Relaxed crystal structures

LaGaN (Cmcm), relaxed in r2SCAN+rVV10:
{"group": "Cmcm", "cell": {"a": 3.693, "b": 14.408, "c": 4.067}, "sites": [["La", "4c", 0, 0.1604, 0.25], ["Ga", "4c", 0, 0.4588, 0.25], ["N", "4c", 0, 0.326, 0.25]]}

Ti2Ga3N (P-3m1), relaxed in r2SCAN+rVV10:
{"group": "P-3m1", "cell": {"a": 3.002, "c": 10.817}, "sites": [["N", "1a", 0, 0, 0], ["Ti", "2d", "1/3", "2/3", 0.107], ["Ga", "2d", "2/3", "1/3", 0.3036], ["Ga", "1b", 0, 0, 0.5]]}

Ti2Ga2N (P-3m1), relaxed in r2SCAN+rVV10:
{"group": "P-3m1", "cell": {"a": 3.016, "c": 8.545}, "sites": [["N", "1a", 0, 0, 0], ["Ti", "2d", "1/3", "2/3", 0.1345], ["Ga", "2d", "2/3", "1/3", 0.3814]]}

Na2Hf6Ga3N4 (P3m1), relaxed in r2SCAN+rVV10:
{"group": "P3m1", "cell": {"a": 3.181, "c": 27.404}, "sites": [["Ga", "1a", 0, 0, 0], ["Hf", "1b", "1/3", "2/3", 0.0798], ["N", "1c", "2/3", "1/3", 0.1283], ["Hf", "1a", 0, 0, 0.1749], ["N", "1b", "1/3", "2/3", 0.2219], ["Hf", "1c", "2/3", "1/3", 0.2707], ["Ga", "1a", 0, 0, 0.3516], ["Na", "1b", "1/3", "2/3", 0.4408], ["Na", "1c", "2/3", "1/3", 0.559], ["Ga", "1a", 0, 0, 0.6483], ["Hf", "1c", "2/3", "1/3", 0.7294], ["N", "1b", "1/3", "2/3", 0.7781], ["Hf", "1a", 0, 0, 0.8251], ["N", "1c", "2/3", "1/3", 0.8717], ["Hf", "1b", "1/3", "2/3", 0.9202]]}

Na2Ga4Th4N5 (P-3m1), relaxed in r2SCAN+rVV10:
{"group": "P-3m1", "cell": {"a": 3.736, "c": 25.111}, "sites": [["N", "1a", 0, 0, 0], ["Th", "2d", "1/3", "2/3", 0.0563], ["N", "2d", "2/3", "1/3", 0.1159], ["Th", "2c", 0, 0, 0.1778], ["N", "2d", "1/3", "2/3", 0.2131], ["Ga", "2d", "1/3", "2/3", 0.291], ["Ga", "2d", "2/3", "1/3", 0.3486], ["Na", "2d", "1/3", "2/3", 0.4334]]}

GaThN (Cmcm), relaxed in r2SCAN+rVV10:
{"group": "Cmcm", "cell": {"a": 4.026, "b": 14.43, "c": 4.249}, "sites": [["Th", "4c", 0, 0.1727, 0.25], ["Ga", "4c", 0, 0.4624, 0.25], ["N", "4c", 0, 0.7551, 0.25]]}

NaZr4Ga2N2 (P3m1), relaxed in r2SCAN+rVV10:
{"group": "P3m1", "cell": {"a": 3.267, "c": 51.332}, "sites": [["Zr", "1b", "1/3", "2/3", 0], ["N", "1a", 0, 0, 0.0241], ["Zr", "1c", "2/3", "1/3", 0.0486], ["Ga", "1b", "1/3", "2/3", 0.0917], ["Zr", "1c", "2/3", "1/3", 0.1347], ["N", "1a", 0, 0, 0.1593], ["Zr", "1b", "1/3", "2/3", 0.184], ["Ga", "1c", "2/3", "1/3", 0.2269], ["Zr", "1b", "1/3", "2/3", 0.2699], ["N", "1a", 0, 0, 0.2944], ["Zr", "1c", "2/3", "1/3", 0.319], ["Ga", "1b", "1/3", "2/3", 0.362], ["Zr", "1c", "2/3", "1/3", 0.405], ["N", "1a", 0, 0, 0.4296], ["Zr", "1b", "1/3", "2/3", 0.4542], ["Ga", "1c", "2/3", "1/3", 0.4972], ["Zr", "1b", "1/3", "2/3", 0.5402], ["N", "1a", 0, 0, 0.5648], ["Zr", "1c", "2/3", "1/3", 0.5894], ["Ga", "1b", "1/3", "2/3", 0.6324], ["Zr", "1c", "2/3", "1/3", 0.6753], ["N", "1a", 0, 0, 0.7], ["Zr", "1b", "1/3", "2/3", 0.7243], ["Ga", "1c", "2/3", "1/3", 0.7683], ["Na", "1a", 0, 0, 0.8149], ["Na", "1b", "1/3", "2/3", 0.8784], ["Na", "1c", "2/3", "1/3", 0.9418]]}

Zr2GaN (P63/mmc), relaxed in r2SCAN+rVV10:
{"group": "P6_3/mmc", "cell": {"a": 3.255, "c": 13.945}, "sites": [["N", "2a", 0, 0, 0], ["Zr", "4f", "1/3", "2/3", 0.0908], ["Ga", "2d", "2/3", "1/3", 0.25]]}

KTh2Ga2Ge2N2 (R-3m), relaxed in r2SCAN+rVV10:
{"group": "R-3m", "cell": {"a": 4.086, "c": 40.545}, "sites": [["K", "3a", 0, 0, 0], ["Th", "6c", 0, 0, 0.131], ["N", "6c", 0, 0, 0.1884], ["Ga", "6c", 0, 0, 0.2723], ["Ge", "6c", 0, 0, 0.4054]]}

KTh2Ga2Ge2N2 (P-3m1), relaxed in r2SCAN+rVV10:
{"group": "P-3m1", "cell": {"a": 4.087, "c": 28.399}, "sites": [["Ga", "2d", "1/3", "2/3", 0.0344], ["Ge", "2d", "2/3", "1/3", 0.0609], ["Th", "2c", 0, 0, 0.1391], ["N", "2d", "1/3", "2/3", 0.1585], ["N", "2c", 0, 0, 0.2212], ["Th", "2d", "1/3", "2/3", 0.2405], ["Ge", "2d", "2/3", "1/3", 0.3238], ["Ga", "2c", 0, 0, 0.3417], ["K", "2d", "1/3", "2/3", 0.4266]]}

KTh2Ga2Ge2N2 (R-3m), relaxed in r2SCAN+rVV10:
{"group": "R-3m", "cell": {"a": 4.086, "c": 129.801}, "sites": [["N", "6c", 0, 0, 0.3402], ["Th", "6c", 0, 0, 0.6777], ["Ge", "6c", 0, 0, 0.0282], ["Ga", "6c", 0, 0, 0.3673], ["Ga", "6c", 0, 0, 0.0491], ["Ge", "6c", 0, 0, 0.3882], ["Th", "6c", 0, 0, 0.7387], ["N", "6c", 0, 0, 0.0762], ["N", "6c", 0, 0, 0.7566], ["Th", "6c", 0, 0, 0.0942], ["Ge", "6c", 0, 0, 0.4457], ["Ga", "6c", 0, 0, 0.783], ["K", "6c", 0, 0, 0.1349], ["K", "3b", 0, 0, 0.5]]}

KTh2Ga2Sn2N2 (R-3m), relaxed in r2SCAN+rVV10:
{"group": "R-3m", "cell": {"a": 4.197, "c": 135.675}, "sites": [["N", "6c", 0, 0, 0.3399], ["Th", "6c", 0, 0, 0.677], ["Sn", "6c", 0, 0, 0.0281], ["Ga", "6c", 0, 0, 0.3691], ["Ga", "6c", 0, 0, 0.0491], ["Sn", "6c", 0, 0, 0.39], ["Th", "6c", 0, 0, 0.7416], ["N", "6c", 0, 0, 0.0784], ["N", "6c", 0, 0, 0.7582], ["Th", "6c", 0, 0, 0.0956], ["Sn", "6c", 0, 0, 0.4468], ["Ga", "6c", 0, 0, 0.7863], ["K", "6c", 0, 0, 0.1363], ["K", "3b", 0, 0, 0.5]]}

NaTh2Ga2Ge2N2 (P-3m1), relaxed in r2SCAN:
{"group": "P-3m1", "cell": {"a": 4.079, "c": 26.564}, "sites": [["Ga", "2d", "1/3", "2/3", 0.0365], ["Ge", "2d", "2/3", "1/3", 0.0657], ["Th", "2c", 0, 0, 0.1514], ["N", "2d", "1/3", "2/3", 0.1717], ["N", "2c", 0, 0, 0.2389], ["Th", "2d", "1/3", "2/3", 0.2602], ["Ge", "2d", "2/3", "1/3", 0.3483], ["Ga", "2c", 0, 0, 0.3708], ["Na", "2d", "1/3", "2/3", 0.4445]]}

NaTh2Ga2Ge2N2 (P-3m1), relaxed in r2SCAN+rVV10:
{"group": "P-3m1", "cell": {"a": 4.068, "c": 26.324}, "sites": [["Ga", "2d", "1/3", "2/3", 0.0367], ["Ge", "2d", "2/3", "1/3", 0.0661], ["Th", "2c", 0, 0, 0.1517], ["N", "2d", "1/3", "2/3", 0.1722], ["N", "2c", 0, 0, 0.24], ["Th", "2d", "1/3", "2/3", 0.2615], ["Ge", "2d", "2/3", "1/3", 0.3495], ["Ga", "2c", 0, 0, 0.3724], ["Na", "2d", "1/3", "2/3", 0.4457]]}

NaTh2Ga2Ge2N2 (R-3m), relaxed in r2SCAN+rVV10:
{"group": "R-3m", "cell": {"a": 4.073, "c": 38.366}, "sites": [["Na", "3a", 0, 0, 0], ["Th", "6c", 0, 0, 0.129], ["N", "6c", 0, 0, 0.1897], ["Ga", "6c", 0, 0, 0.2793], ["Ge", "6c", 0, 0, 0.4001]]}

NaTh2Ga2Ge2N2 (R-3m), relaxed in r2SCAN+rVV10:
{"group": "R-3m", "cell": {"a": 4.069, "c": 75.642}, "sites": [["Ge", "6c", 0, 0, 0.6733], ["Th", "6c", 0, 0, 0.0366], ["N", "6c", 0, 0, 0.3772], ["N", "6c", 0, 0, 0.0674], ["Th", "6c", 0, 0, 0.4081], ["Ge", "6c", 0, 0, 0.7724], ["Ga", "6c", 0, 0, 0.1134], ["Na", "6c", 0, 0, 0.4722], ["Ga", "6c", 0, 0, 0.8358]]}

NaTh2Ga2Ge2N2 (P-3m1), relaxed in r2SCAN+rVV10:
{"group": "P-3m1", "cell": {"a": 4.069, "c": 38.104}, "sites": [["N", "2d", "1/3", "2/3", 0.0232], ["Th", "2d", "2/3", "1/3", 0.0377], ["Ge", "2c", 0, 0, 0.0971], ["Ge", "2d", "1/3", "2/3", 0.1236], ["Th", "2d", "2/3", "1/3", 0.183], ["N", "2c", 0, 0, 0.1975], ["N", "2d", "2/3", "1/3", 0.2441], ["Th", "2c", 0, 0, 0.2586], ["Ge", "2d", "1/3", "2/3", 0.3199], ["Ga", "2d", "2/3", "1/3", 0.3353], ["Na", "2c", 0, 0, 0.3861], ["Ga", "2d", "2/3", "1/3", 0.4383], ["Ga", "2d", "1/3", "2/3", 0.4436], ["Na", "1b", 0, 0, 0.5]]}
